Relaxed structures from a DFT study of RuCp2 adsorbed on Ru(0001) precovered with 7.5 H per nm²

They can include metastable forms and reference structures, such as a clean host or a free molecule. Learned potentials proposed many of the starting structures, and made any amorphous part.

A slab (C10H22Ru101), relaxed in rev-vdW-DF2 with the first 50 atoms held:
133
Lattice="13.5531 0 0 -6.7765 11.7373 0 0 0 27.5" pbc="T T F"
Ru 0 1.565 6
Ru 2.711 1.565 6
Ru 5.421 1.565 6
Ru 8.132 1.565 6
Ru 10.842 1.565 6
Ru -1.355 3.912 6
Ru 1.355 3.912 6
Ru 4.066 3.912 6
Ru 6.777 3.912 6
Ru 9.487 3.912 6
Ru -2.711 6.26 6
Ru 0 6.26 6
Ru 2.711 6.26 6
Ru 5.421 6.26 6
Ru 8.132 6.26 6
Ru -4.066 8.607 6
Ru -1.355 8.607 6
Ru 1.355 8.607 6
Ru 4.066 8.607 6
Ru 6.776 8.607 6
Ru -5.421 10.955 6
Ru -2.711 10.955 6
Ru 0 10.955 6
Ru 2.711 10.955 6
Ru 5.421 10.955 6
Ru 1.355 0.782 8.138
Ru 4.066 0.782 8.138
Ru 6.777 0.782 8.138
Ru 9.487 0.782 8.138
Ru 12.198 0.782 8.138
Ru 0 3.13 8.138
Ru 2.711 3.13 8.138
Ru 5.421 3.13 8.138
Ru 8.132 3.13 8.138
Ru 10.843 3.13 8.138
Ru -1.355 5.477 8.138
Ru 1.355 5.477 8.138
Ru 4.066 5.477 8.138
Ru 6.777 5.477 8.138
Ru 9.487 5.477 8.138
Ru -2.711 7.825 8.138
Ru 0 7.825 8.138
Ru 2.711 7.825 8.138
Ru 5.421 7.825 8.138
Ru 8.132 7.825 8.138
Ru -4.066 10.172 8.138
Ru -1.355 10.172 8.138
Ru 1.355 10.172 8.138
Ru 4.066 10.172 8.138
Ru 6.777 10.172 8.138
Ru 0.004 1.566 10.262
Ru 2.712 1.563 10.263
Ru 5.423 1.562 10.265
Ru 8.132 1.567 10.276
Ru 10.847 1.565 10.276
Ru -1.35 3.914 10.256
Ru 1.355 3.91 10.264
Ru 4.064 3.912 10.269
Ru 6.776 3.917 10.273
Ru 9.492 3.908 10.274
Ru -2.706 6.253 10.269
Ru -0.002 6.257 10.263
Ru 2.711 6.261 10.27
Ru 5.426 6.253 10.272
Ru 8.135 6.258 10.26
Ru -4.069 8.612 10.265
Ru -1.355 8.607 10.279
Ru 1.356 8.607 10.277
Ru 4.069 8.601 10.275
Ru 6.777 8.608 10.271
Ru -0.001 10.948 10.257
Ru -5.418 10.956 10.25
Ru -2.718 10.951 10.252
Ru 2.714 10.953 10.267
Ru 5.426 10.954 10.271
Ru 1.331 0.782 12.325
Ru 6.8 0.76 12.343
Ru -0.017 3.125 12.33
Ru 10.882 3.131 12.342
Ru -1.33 5.449 12.32
Ru 6.782 5.477 12.344
Ru 9.498 5.459 12.346
Ru -2.695 7.811 12.333
Ru 8.129 7.835 12.344
Ru -4.081 10.204 12.338
Ru 6.802 10.191 12.335
Ru 4.054 0.771 12.367
Ru 9.487 0.783 12.372
Ru 12.234 0.797 12.35
Ru 2.678 3.105 12.364
Ru 5.434 3.112 12.394
Ru 8.144 3.11 12.359
Ru 1.323 5.455 12.37
Ru 4.085 5.486 12.398
Ru -0.022 7.804 12.37
Ru 2.707 7.827 12.4
Ru 5.431 7.829 12.359
Ru -1.354 10.182 12.365
Ru 1.336 10.205 12.367
Ru 4.073 10.19 12.399
H 10.852 0.006 13.428
H 4.039 2.31 13.429
H 6.777 2.336 13.431
H 9.508 2.383 13.426
H 2.67 4.668 13.41
H 5.418 4.679 13.432
H 1.316 7.019 13.428
H 4.085 7.038 13.438
H -0.048 9.406 13.434
H 2.699 9.413 13.419
H 5.476 9.397 13.421
H -2.732 10.924 13.451
C -3.933 7.11 14.419
H -2.957 7.657 14.422
C 9.485 5.678 14.733
C 8.326 7.739 14.73
H 10.306 4.964 14.799
H 8.144 8.811 14.794
C 8.126 5.449 15.181
C 7.424 6.697 15.181
H 7.708 4.479 15.44
H 6.378 6.844 15.438
Ru 9.108 6.823 16.571
H -1.961 8.009 17.603
C -2.903 7.579 17.933
H -4.271 9.364 18.019
H -2.421 5.389 18.128
C -3.147 6.194 18.209
C -4.125 8.295 18.152
C 9.034 6.054 18.602
C 8.429 7.355 18.567
H 7.396 7.588 18.813
H 8.541 5.126 18.878

A slab (C10H22Ru101), relaxed in rev-vdW-DF2 with the first 50 atoms held:
133
Lattice="13.5531 0 0 -6.7765 11.7373 0 0 0 27.5" pbc="T T F"
Ru 0 1.565 6
Ru 2.711 1.565 6
Ru 5.421 1.565 6
Ru 8.132 1.565 6
Ru 10.842 1.565 6
Ru -1.355 3.912 6
Ru 1.355 3.912 6
Ru 4.066 3.912 6
Ru 6.777 3.912 6
Ru 9.487 3.912 6
Ru -2.711 6.26 6
Ru 0 6.26 6
Ru 2.711 6.26 6
Ru 5.421 6.26 6
Ru 8.132 6.26 6
Ru -4.066 8.607 6
Ru -1.355 8.607 6
Ru 1.355 8.607 6
Ru 4.066 8.607 6
Ru 6.776 8.607 6
Ru -5.421 10.955 6
Ru -2.711 10.955 6
Ru 0 10.955 6
Ru 2.711 10.955 6
Ru 5.421 10.955 6
Ru 1.355 0.782 8.138
Ru 4.066 0.782 8.138
Ru 6.777 0.782 8.138
Ru 9.487 0.782 8.138
Ru 12.198 0.782 8.138
Ru 0 3.13 8.138
Ru 2.711 3.13 8.138
Ru 5.421 3.13 8.138
Ru 8.132 3.13 8.138
Ru 10.843 3.13 8.138
Ru -1.355 5.477 8.138
Ru 1.355 5.477 8.138
Ru 4.066 5.477 8.138
Ru 6.777 5.477 8.138
Ru 9.487 5.477 8.138
Ru -2.711 7.825 8.138
Ru 0 7.825 8.138
Ru 2.711 7.825 8.138
Ru 5.421 7.825 8.138
Ru 8.132 7.825 8.138
Ru -4.066 10.172 8.138
Ru -1.355 10.172 8.138
Ru 1.355 10.172 8.138
Ru 4.066 10.172 8.138
Ru 6.777 10.172 8.138
Ru -0.001 1.564 10.278
Ru 2.712 1.569 10.262
Ru 5.426 1.56 10.273
Ru 8.134 1.565 10.27
Ru 10.844 1.563 10.27
Ru -1.36 3.912 10.269
Ru 1.361 3.907 10.257
Ru 4.069 3.912 10.253
Ru 6.78 3.911 10.281
Ru 9.487 3.914 10.262
Ru -2.705 6.256 10.264
Ru 0.002 6.26 10.271
Ru 2.706 6.261 10.272
Ru 5.418 6.258 10.266
Ru 8.133 6.259 10.265
Ru -4.066 8.606 10.264
Ru -1.357 8.608 10.267
Ru 1.352 8.613 10.274
Ru 4.068 8.609 10.269
Ru 6.782 8.61 10.257
Ru 0.004 10.947 10.262
Ru 5.426 10.948 10.267
Ru -5.425 10.955 10.258
Ru -2.709 10.951 10.271
Ru 2.706 10.952 10.265
Ru 4.074 0.785 12.328
Ru 6.729 0.787 12.327
Ru 9.487 0.79 12.339
Ru 12.228 0.782 12.323
Ru 2.719 3.126 12.341
Ru 1.355 5.444 12.345
Ru 2.72 7.785 12.34
Ru 8.136 7.805 12.347
Ru -1.364 10.188 12.342
Ru 1.375 0.779 12.369
Ru 0.019 3.142 12.367
Ru 5.392 3.105 12.37
Ru 8.149 3.122 12.365
Ru 10.843 3.128 12.366
Ru -1.345 5.472 12.372
Ru 4.065 5.458 12.362
Ru 6.787 5.486 12.364
Ru 9.474 5.493 12.367
Ru -2.733 7.829 12.364
Ru -0.006 7.818 12.364
Ru 5.443 7.825 12.358
Ru -4.047 10.18 12.365
Ru 1.344 10.171 12.367
Ru 4.067 10.176 12.353
Ru 6.783 10.173 12.382
H 6.773 2.311 13.423
H 12.182 2.348 13.419
H 1.386 2.365 13.437
H -2.707 4.693 13.417
H 5.377 4.678 13.424
H 8.142 4.723 13.434
H -1.359 7.042 13.419
H 1.354 7.048 13.412
H 4.078 7.055 13.423
H 6.741 8.624 13.448
H -2.728 9.405 13.445
H -5.429 10.976 13.445
C 9.465 0.502 14.697
C 1.996 9.981 14.744
C 3.459 10.007 14.748
C 1.523 11.358 14.702
C 3.882 11.399 14.71
H 11.682 0.018 14.819
H 9.446 1.582 14.846
H 0.489 11.681 14.812
H 1.382 9.099 14.91
H 4.104 9.148 14.912
Ru 2.703 11.044 16.542
H 7.275 0.054 18.318
H 11.663 0.061 18.341
C 9.468 0.562 18.322
H 9.466 1.649 18.292
C 1.532 11.457 18.331
C 3.853 11.461 18.344
H 1.341 9.213 18.37
H 4.049 9.216 18.384
C 1.979 10.093 18.361
C 3.411 10.095 18.369

A slab (C10H22Ru101), relaxed in rev-vdW-DF2 with the first 50 atoms held:
133
Lattice="13.5531 0 0 -6.7765 11.7373 0 0 0 27.5" pbc="T T F"
Ru 0 1.565 6
Ru 2.711 1.565 6
Ru 5.421 1.565 6
Ru 8.132 1.565 6
Ru 10.842 1.565 6
Ru -1.355 3.912 6
Ru 1.355 3.912 6
Ru 4.066 3.912 6
Ru 6.777 3.912 6
Ru 9.487 3.912 6
Ru -2.711 6.26 6
Ru 0 6.26 6
Ru 2.711 6.26 6
Ru 5.421 6.26 6
Ru 8.132 6.26 6
Ru -4.066 8.607 6
Ru -1.355 8.607 6
Ru 1.355 8.607 6
Ru 4.066 8.607 6
Ru 6.776 8.607 6
Ru -5.421 10.955 6
Ru -2.711 10.955 6
Ru 0 10.955 6
Ru 2.711 10.955 6
Ru 5.421 10.955 6
Ru 1.355 0.782 8.138
Ru 4.066 0.782 8.138
Ru 6.777 0.782 8.138
Ru 9.487 0.782 8.138
Ru 12.198 0.782 8.138
Ru 0 3.13 8.138
Ru 2.711 3.13 8.138
Ru 5.421 3.13 8.138
Ru 8.132 3.13 8.138
Ru 10.843 3.13 8.138
Ru -1.355 5.477 8.138
Ru 1.355 5.477 8.138
Ru 4.066 5.477 8.138
Ru 6.777 5.477 8.138
Ru 9.487 5.477 8.138
Ru -2.711 7.825 8.138
Ru 0 7.825 8.138
Ru 2.711 7.825 8.138
Ru 5.421 7.825 8.138
Ru 8.132 7.825 8.138
Ru -4.066 10.172 8.138
Ru -1.355 10.172 8.138
Ru 1.355 10.172 8.138
Ru 4.066 10.172 8.138
Ru 6.777 10.172 8.138
Ru 0.006 1.567 10.255
Ru 2.713 1.561 10.266
Ru 5.419 1.567 10.265
Ru 8.13 1.569 10.272
Ru 10.845 1.564 10.263
Ru -1.355 3.912 10.263
Ru 1.358 3.909 10.26
Ru 4.065 3.911 10.27
Ru 6.778 3.916 10.274
Ru 9.489 3.909 10.27
Ru -2.707 6.257 10.265
Ru -0.004 6.261 10.254
Ru 2.711 6.261 10.272
Ru 5.427 6.254 10.271
Ru 8.134 6.26 10.263
Ru -4.068 8.615 10.267
Ru -1.356 8.613 10.277
Ru 1.353 8.606 10.275
Ru 4.069 8.605 10.277
Ru 6.778 8.609 10.273
Ru -5.416 10.956 10.254
Ru -2.716 10.952 10.251
Ru -0.003 10.952 10.269
Ru 2.71 10.953 10.27
Ru 5.427 10.954 10.276
Ru 1.339 0.778 12.326
Ru 4.057 0.752 12.346
Ru 12.22 0.792 12.343
Ru 8.165 3.117 12.341
Ru 10.838 3.112 12.347
Ru -1.328 5.465 12.34
Ru 6.779 5.476 12.343
Ru 9.485 5.459 12.342
Ru -2.7 7.827 12.342
Ru 8.127 7.837 12.346
Ru -4.064 10.216 12.316
Ru -1.384 10.188 12.346
Ru 6.801 10.193 12.339
Ru 6.781 0.779 12.365
Ru 9.505 0.82 12.367
Ru 0.001 3.12 12.352
Ru 2.672 3.106 12.366
Ru 5.441 3.121 12.4
Ru 1.338 5.467 12.361
Ru 4.083 5.488 12.398
Ru -0.029 7.8 12.369
Ru 2.709 7.83 12.398
Ru 5.433 7.828 12.36
Ru 1.339 10.178 12.399
Ru 4.085 10.185 12.399
H 8.117 0.002 13.425
H 10.869 0.044 13.428
H 4.045 2.309 13.405
H 6.779 2.345 13.435
H -1.378 3.902 13.43
H 2.67 4.672 13.411
H 5.418 4.687 13.439
H 1.317 7.02 13.425
H 4.084 7.036 13.438
H -0.053 9.383 13.414
H 2.7 9.397 13.432
H 5.479 9.395 13.427
C -3.932 7.122 14.364
H -2.947 7.669 14.38
C 9.491 5.696 14.724
C 8.341 7.764 14.726
H 10.312 4.983 14.786
H 8.166 8.838 14.779
C 8.155 5.489 15.241
C 7.46 6.737 15.242
H 7.744 4.527 15.54
H 6.425 6.895 15.537
Ru 9.209 6.893 16.546
H -1.891 8.255 17.419
C -2.779 7.764 17.808
H -2.134 5.615 17.982
H -4.259 9.451 17.971
C -2.908 6.367 18.105
C -4.032 8.396 18.099
C 9.313 6.136 18.581
C 8.617 7.391 18.578
H 8.903 5.178 18.891
H 7.587 7.553 18.885

A slab (C10H22Ru101), relaxed in rev-vdW-DF2 with the first 50 atoms held:
133
Lattice="13.5531 0 0 -6.7765 11.7373 0 0 0 27.5" pbc="T T F"
Ru 0 1.565 6
Ru 2.711 1.565 6
Ru 5.421 1.565 6
Ru 8.132 1.565 6
Ru 10.842 1.565 6
Ru -1.355 3.912 6
Ru 1.355 3.912 6
Ru 4.066 3.912 6
Ru 6.777 3.912 6
Ru 9.487 3.912 6
Ru -2.711 6.26 6
Ru 0 6.26 6
Ru 2.711 6.26 6
Ru 5.421 6.26 6
Ru 8.132 6.26 6
Ru -4.066 8.607 6
Ru -1.355 8.607 6
Ru 1.355 8.607 6
Ru 4.066 8.607 6
Ru 6.776 8.607 6
Ru -5.421 10.955 6
Ru -2.711 10.955 6
Ru 0 10.955 6
Ru 2.711 10.955 6
Ru 5.421 10.955 6
Ru 1.355 0.782 8.138
Ru 4.066 0.782 8.138
Ru 6.777 0.782 8.138
Ru 9.487 0.782 8.138
Ru 12.198 0.782 8.138
Ru 0 3.13 8.138
Ru 2.711 3.13 8.138
Ru 5.421 3.13 8.138
Ru 8.132 3.13 8.138
Ru 10.843 3.13 8.138
Ru -1.355 5.477 8.138
Ru 1.355 5.477 8.138
Ru 4.066 5.477 8.138
Ru 6.777 5.477 8.138
Ru 9.487 5.477 8.138
Ru -2.711 7.825 8.138
Ru 0 7.825 8.138
Ru 2.711 7.825 8.138
Ru 5.421 7.825 8.138
Ru 8.132 7.825 8.138
Ru -4.066 10.172 8.138
Ru -1.355 10.172 8.138
Ru 1.355 10.172 8.138
Ru 4.066 10.172 8.138
Ru 6.777 10.172 8.138
Ru -0.002 1.563 10.25
Ru 8.132 1.563 10.243
Ru 2.702 1.568 10.273
Ru 5.427 1.565 10.273
Ru 10.841 1.568 10.277
Ru -1.354 3.909 10.27
Ru 1.362 3.912 10.274
Ru 4.067 3.909 10.26
Ru 6.776 3.91 10.281
Ru 9.486 3.911 10.267
Ru -2.709 6.267 10.266
Ru 0.003 6.256 10.274
Ru 2.722 6.26 10.27
Ru 5.416 6.256 10.274
Ru 8.129 6.257 10.281
Ru -4.067 8.6 10.256
Ru -1.354 8.605 10.259
Ru 1.357 8.609 10.26
Ru 4.068 8.607 10.272
Ru 6.773 8.611 10.256
Ru -5.418 10.959 10.262
Ru -2.71 10.958 10.279
Ru -0.001 10.958 10.27
Ru 2.715 10.956 10.27
Ru 5.422 10.953 10.265
Ru 1.321 0.759 12.338
Ru 4.064 0.75 12.347
Ru 6.823 0.786 12.341
Ru 9.455 0.803 12.35
Ru 8.149 3.107 12.341
Ru 10.828 3.146 12.35
Ru 1.342 5.507 12.332
Ru 6.798 5.496 12.336
Ru 8.12 7.839 12.347
Ru -4.076 10.147 12.344
Ru 6.802 10.169 12.344
Ru 12.208 0.792 12.37
Ru 0.002 3.118 12.361
Ru 2.705 3.13 12.354
Ru 5.433 3.131 12.356
Ru -1.36 5.47 12.369
Ru 4.065 5.477 12.369
Ru 9.498 5.46 12.372
Ru -2.728 7.85 12.369
Ru 0.01 7.816 12.371
Ru 2.682 7.81 12.366
Ru 5.468 7.82 12.368
Ru -1.356 10.168 12.368
Ru 1.356 10.176 12.364
Ru 4.07 10.194 12.399
H 5.451 0.004 13.405
H 10.839 0.013 13.421
H -1.323 2.335 13.434
H 0.02 4.676 13.422
H 8.144 4.657 13.427
H -4.074 7.077 13.418
H -1.365 7.05 13.409
H 4.072 7.081 13.386
H -0.002 9.38 13.424
H 2.7 9.403 13.421
H 5.466 9.393 13.421
H -4.122 11.713 13.409
C 4.071 2.493 14.724
H 4.077 1.404 14.76
C 2.887 3.337 14.792
C 5.246 3.349 14.793
H 1.861 2.988 14.903
H 6.275 3.011 14.905
C 3.337 4.714 14.924
C 4.782 4.722 14.925
H 2.69 5.579 15.049
H 5.42 5.593 15.052
Ru 4.066 3.562 16.643
H 4.236 1.123 18.268
C 4.156 2.203 18.352
H 1.932 2.55 18.372
H 6.306 2.87 18.393
C 2.939 2.958 18.411
C 5.25 3.128 18.421
C 3.279 4.347 18.517
C 4.71 4.451 18.524
H 2.577 5.174 18.582
H 5.284 5.372 18.593

A slab (C10H22Ru101), relaxed in rev-vdW-DF2 with the first 50 atoms held:
133
Lattice="13.5531 0 0 -6.7765 11.7373 0 0 0 27.5" pbc="T T F"
Ru 0 1.565 6
Ru 2.711 1.565 6
Ru 5.421 1.565 6
Ru 8.132 1.565 6
Ru 10.842 1.565 6
Ru -1.355 3.912 6
Ru 1.355 3.912 6
Ru 4.066 3.912 6
Ru 6.777 3.912 6
Ru 9.487 3.912 6
Ru -2.711 6.26 6
Ru 0 6.26 6
Ru 2.711 6.26 6
Ru 5.421 6.26 6
Ru 8.132 6.26 6
Ru -4.066 8.607 6
Ru -1.355 8.607 6
Ru 1.355 8.607 6
Ru 4.066 8.607 6
Ru 6.776 8.607 6
Ru -5.421 10.955 6
Ru -2.711 10.955 6
Ru 0 10.955 6
Ru 2.711 10.955 6
Ru 5.421 10.955 6
Ru 1.355 0.782 8.138
Ru 4.066 0.782 8.138
Ru 6.777 0.782 8.138
Ru 9.487 0.782 8.138
Ru 12.198 0.782 8.138
Ru 0 3.13 8.138
Ru 2.711 3.13 8.138
Ru 5.421 3.13 8.138
Ru 8.132 3.13 8.138
Ru 10.843 3.13 8.138
Ru -1.355 5.477 8.138
Ru 1.355 5.477 8.138
Ru 4.066 5.477 8.138
Ru 6.777 5.477 8.138
Ru 9.487 5.477 8.138
Ru -2.711 7.825 8.138
Ru 0 7.825 8.138
Ru 2.711 7.825 8.138
Ru 5.421 7.825 8.138
Ru 8.132 7.825 8.138
Ru -4.066 10.172 8.138
Ru -1.355 10.172 8.138
Ru 1.355 10.172 8.138
Ru 4.066 10.172 8.138
Ru 6.777 10.172 8.138
Ru 5.422 1.563 10.248
Ru -0.006 1.562 10.258
Ru 2.711 1.564 10.264
Ru 8.131 1.564 10.269
Ru 10.847 1.561 10.255
Ru -1.354 3.913 10.276
Ru 1.356 3.914 10.27
Ru 4.068 3.911 10.266
Ru 6.778 3.913 10.264
Ru 9.491 3.909 10.271
Ru -2.711 6.258 10.265
Ru 0.004 6.259 10.266
Ru 2.715 6.262 10.254
Ru 5.422 6.259 10.276
Ru 8.131 6.263 10.268
Ru -4.061 8.603 10.265
Ru -1.352 8.61 10.269
Ru 1.355 8.607 10.265
Ru 4.061 8.607 10.276
Ru 6.775 8.606 10.267
Ru -5.423 10.954 10.264
Ru -2.708 10.954 10.272
Ru 0.005 10.959 10.257
Ru 2.713 10.952 10.275
Ru 5.425 10.957 10.26
Ru 9.5 0.807 12.346
Ru 2.708 3.143 12.327
Ru 8.146 3.138 12.331
Ru 10.82 3.108 12.346
Ru 1.368 5.467 12.344
Ru 0.001 7.819 12.341
Ru -1.339 10.161 12.341
Ru 6.767 10.159 12.328
Ru 1.362 0.783 12.367
Ru 4.066 0.797 12.367
Ru 6.775 0.784 12.367
Ru 12.177 0.774 12.352
Ru 0.018 3.119 12.373
Ru 5.421 3.13 12.367
Ru 6.801 5.441 12.371
Ru -1.34 5.477 12.365
Ru 4.038 5.452 12.369
Ru 9.48 5.455 12.374
Ru -2.698 7.828 12.364
Ru 2.703 7.815 12.368
Ru 8.118 7.839 12.371
Ru 5.43 7.854 12.374
Ru -4.078 10.181 12.364
Ru 1.347 10.168 12.364
Ru 4.108 10.19 12.353
H 2.689 0.01 13.447
H 8.119 0.015 13.421
H -0.015 1.545 13.434
H 0.019 4.708 13.438
H 5.42 4.655 13.436
H 10.83 4.683 13.418
H -4.066 7.042 13.404
H 4.026 7.034 13.415
H 6.792 7.069 13.423
H -2.685 9.383 13.416
H 2.701 9.384 13.405
H 5.421 1.566 13.454
H -0.68 7.674 14.482
H 0.415 10.071 15.218
H -4.101 8.598 15.407
C -0.283 7.944 15.473
H -3.08 11.083 15.771
C 0.255 9.213 15.868
C -3.703 8.995 16.339
C -3.162 10.309 16.531
H -0.669 6.055 16.634
C -0.319 7.084 16.619
Ru -1.598 8.832 16.954
C 0.547 9.139 17.268
C -3.63 8.296 17.586
C 0.191 7.829 17.732
H -3.969 7.279 17.767
H 0.969 9.938 17.873
C -2.758 10.423 17.901
H -2.316 11.301 18.365
C -3.046 9.178 18.554
H 0.295 7.465 18.751
H -2.862 8.948 19.6
